Relaxed crystal structures

TaTe4 (P4/ncc), relaxed in r2SCAN+rVV10:
{"group": "P4/ncc", "origin": 2, "cell": {"a": 9.272, "c": 20.661}, "sites": [["Ta", "4c", 0.25, 0.25, 0.0684], ["Ta", "4c", 0.25, 0.25, 0.2642], ["Ta", "4c", 0.25, 0.25, 0.4152], ["Te", "16g", 0.0062, 0.1652, 0.3354], ["Te", "16g", 0.0112, 0.1572, 0.9967], ["Te", "16g", 0.0355, 0.1533, 0.6662]]}

Ta2CrB6 (P6/mmm), relaxed in r2SCAN+rVV10:
{"group": "P6/mmm", "cell": {"a": 3.063, "c": 9.645}, "sites": [["Ta", "2e", 0, 0, 0.3308], ["Cr", "1a", 0, 0, 0], ["B", "2d", "1/3", "2/3", 0.5], ["B", "4h", "1/3", "2/3", 0.1564]]}

Ta3Nb2Re (Cmmm), relaxed in r2SCAN+rVV10:
{"group": "Cmmm", "cell": {"a": 4.566, "b": 13.747, "c": 6.558}, "sites": [["Ta", "4k", 0, 0, 0.2577], ["Ta", "8n", 0, 0.3309, 0.2591], ["Nb", "2b", 0.5, 0, 0], ["Nb", "2c", 0.5, 0, 0.5], ["Nb", "4i", 0, 0.1667, 0], ["Re", "4j", 0, 0.1671, 0.5]]}

TaPt4 (I4/m), relaxed in r2SCAN+rVV10:
{"group": "I4/m", "cell": {"a": 6.277, "c": 3.913}, "sites": [["Ta", "2a", 0, 0, 0], ["Pt", "8h", 0.2034, 0.3981, 0]]}

HfTaB3 (Cmcm), relaxed in r2SCAN+rVV10:
{"group": "Cmcm", "cell": {"a": 3.369, "b": 19.816, "c": 3.132}, "sites": [["Ta", "4c", 0, 0.0663, 0.25], ["Hf", "4c", 0, 0.7987, 0.25], ["B", "4c", 0, 0.3875, 0.25], ["B", "4c", 0, 0.4776, 0.25], ["B", "4c", 0, 0.6586, 0.25]]}

Ta4BeAl (P4/mcc), relaxed in r2SCAN+rVV10:
{"group": "P4/mcc", "cell": {"a": 6.141, "c": 5.026}, "sites": [["Ta", "8m", 0.1397, 0.324, 0], ["Be", "2a", 0, 0, 0.25], ["Al", "2c", 0.5, 0.5, 0.25]]}

Ta4BeAl (I422), relaxed in r2SCAN+rVV10:
{"group": "I422", "cell": {"a": 6.203, "c": 4.939}, "sites": [["Ta", "8j", 0.1582, 0.6582, 0.25], ["Be", "2a", 0, 0, 0], ["Al", "2b", 0, 0, 0.5]]}
